Relaxed structures: Ibam SiSe2(010) on Pm-3m BaSnO3(100)

1 cell of SiSe2(010) on 2 of BaSnO3(100), with [100] along [011]; the film is strained by −0.3% and −2.9% in the plane and +3.1% along its normal. The learned potential PET-MAD placed the film on the substrate, for up to three pairs of terminations. DFT then relaxed up to 6 Å on each side of the interface, with the rest of the substrate held and the rest of the film rigid, and the same atoms of each slab alone.

The interface (10 Ba, 30 O, 16 Se, 8 Si and 10 Sn atoms), relaxed in r2SCAN+rVV10:
74
Lattice="4.1233 4.1233 0 -4.1233 4.1233 0 0 0 53.76" pbc="T T F"
O 2.059 2.06 7.433
O 2.059 6.183 7.433
Ba -4.122 4.122 7.557
Ba 0.001 4.122 7.557
O 0 2.06 9.493
O -2.061 4.122 9.493
O 2.062 4.122 9.493
Sn -2.063 6.183 9.472
O 0 6.183 9.493
Sn 2.061 6.183 9.472
O -2.063 2.062 11.542
O 2.061 2.062 11.542
Ba -0.003 4.12 11.571
Ba 4.121 4.12 11.571
Sn -2.062 2.062 13.605
O 0 2.062 13.605
Sn 2.062 2.062 13.605
O -2.062 4.123 13.605
O 2.062 4.123 13.605
O 0 6.185 13.605
Ba 0 0 15.667
O -2.062 2.062 15.667
O 2.062 2.062 15.667
Ba 0 4.123 15.667
Sn -2.062 2.062 17.729
O 0 2.062 17.729
Sn 2.062 2.062 17.729
O -2.062 4.123 17.729
O 2.062 4.123 17.729
O 0 6.185 17.729
Ba 0 0 19.79
O -2.062 2.062 19.79
O 2.062 2.062 19.79
Ba 0 4.123 19.79
Sn -2.059 2.065 21.847
O 0.001 2.063 21.839
Sn 2.061 2.061 21.846
O -2.061 4.124 21.839
O 2.063 4.125 21.865
O 0.002 6.186 21.864
O 2.04 2.04 23.904
O -2.033 2.091 23.91
Ba 0.002 0.003 23.959
Ba 0.001 4.125 23.958
Sn -2.062 2.062 25.931
Sn 2.064 2.065 25.92
O 2.061 4.125 25.917
O 0.001 6.185 25.918
O 0.005 2.064 26.01
O -2.06 4.13 26.01
Se -1.896 2.234 28.914
Se 2.393 2.401 28.982
Si 2.322 4.39 30.092
Si 0.259 6.453 30.092
Se 0.131 0.138 31.296
Se 0.413 4.544 31.327
Se 2.191 2.211 33.81
Se -1.651 2.477 33.809
Si 0.27 2.344 35.035
Si -1.792 4.405 35.024
Se 0.411 0.416 36.25
Se 0.127 4.272 36.252
Se -1.932 2.211 38.779
Se 2.473 2.477 38.778
Si 2.332 4.405 39.993
Si 0.27 6.467 40.004
Se 0.127 0.149 41.221
Se 0.411 4.539 41.219
Se 2.191 2.194 43.789
Se -1.647 2.479 43.779
Si 0.268 2.332 45.007
Si -1.794 4.395 45.008
Se 0.418 0.422 46.237
Se 0.113 4.24 46.242

The strained slab of Ibam SiSe2(010) alone (16 Se and 8 Si atoms), relaxed in r2SCAN+rVV10:
24
Lattice="4.1233 4.1233 0 -4.1233 4.1233 0 0 0 30.72" pbc="T T F"
Se -1.943 2.202 6.628
Se 2.488 2.51 6.638
Si 2.338 4.42 7.869
Si 0.276 6.482 7.867
Se 0.137 0.157 9.088
Se 0.421 4.566 9.094
Se 2.198 2.23 11.66
Se -1.643 2.495 11.659
Si 0.278 2.362 12.885
Si -1.784 4.423 12.874
Se 0.419 0.434 14.1
Se 0.134 4.29 14.101
Se -1.925 2.23 16.629
Se 2.48 2.495 16.628
Si 2.339 4.423 17.843
Si 0.278 6.486 17.854
Se 0.134 0.167 19.071
Se 0.419 4.557 19.069
Se 2.198 2.212 21.639
Se -1.64 2.498 21.628
Si 0.275 2.35 22.857
Si -1.786 4.413 22.858
Se 0.425 0.441 24.087
Se 0.121 4.258 24.092

The interface (10 Ba, 30 O, 16 Se, 8 Si and 10 Sn atoms), relaxed in r2SCAN+rVV10:
74
Lattice="4.1233 4.1233 0 -4.1233 4.1233 0 0 0 53.76" pbc="T T F"
O -0.001 2.059 7.356
Sn 2.06 2.06 7.375
O -2.059 4.122 7.356
O 2.064 4.122 7.356
O -0.001 6.182 7.356
Sn 2.06 6.184 7.375
Ba -0.002 4.12 9.347
Ba -0.002 8.243 9.347
O -2.062 6.184 9.401
O 2.062 6.184 9.401
O 0.001 2.061 11.457
O -2.059 4.122 11.458
O 2.064 4.122 11.458
Sn -2.061 6.183 11.463
O 0.001 6.184 11.457
Sn 2.062 6.183 11.463
Ba 0 0 13.518
O -2.062 2.062 13.518
O 2.062 2.062 13.518
Ba 0 4.123 13.518
Sn -2.062 2.062 15.579
O 0 2.062 15.579
Sn 2.062 2.062 15.579
O -2.062 4.123 15.579
O 2.062 4.123 15.579
O 0 6.185 15.579
Ba 0 0 17.641
O -2.062 2.062 17.641
O 2.062 2.062 17.641
Ba 0 4.123 17.641
Sn -2.062 2.062 19.702
O 0 2.062 19.702
Sn 2.062 2.062 19.702
O -2.062 4.123 19.702
O 2.062 4.123 19.702
O 0 6.185 19.702
Ba -0.001 4.123 21.744
Ba 4.122 4.123 21.745
O 2.062 2.063 21.763
O 2.059 6.183 21.763
O -0.001 2.067 23.807
Sn 2.059 2.06 23.843
O -2.064 4.124 23.809
O 2.064 4.122 23.817
O -0.003 6.176 23.814
Sn 2.061 6.185 23.841
Ba 0.003 4.115 25.747
Ba 0.001 8.234 25.755
O -2.065 2.074 25.874
O 2.049 2.061 25.887
Se -0.609 1.73 28.938
Se -0.313 6.189 28.91
Si 3.666 3.957 30.192
Si 1.591 6.006 30.155
Se -2.649 3.799 31.396
Se 1.718 4.077 31.377
Se -0.33 2.015 33.893
Se -0.612 5.872 33.894
Si 1.591 1.881 35.119
Si -0.472 3.942 35.107
Se 1.447 3.81 36.335
Se -2.392 4.077 36.333
Se -0.612 1.749 38.862
Se -0.331 6.138 38.862
Si 3.652 3.942 40.076
Si 1.591 6.005 40.088
Se -2.676 3.81 41.304
Se 1.732 4.077 41.302
Se -0.327 2.017 43.862
Se -0.612 5.855 43.872
Si 1.588 1.869 45.09
Si -0.473 3.933 45.091
Se 1.434 3.777 46.326
Se -2.385 4.083 46.32
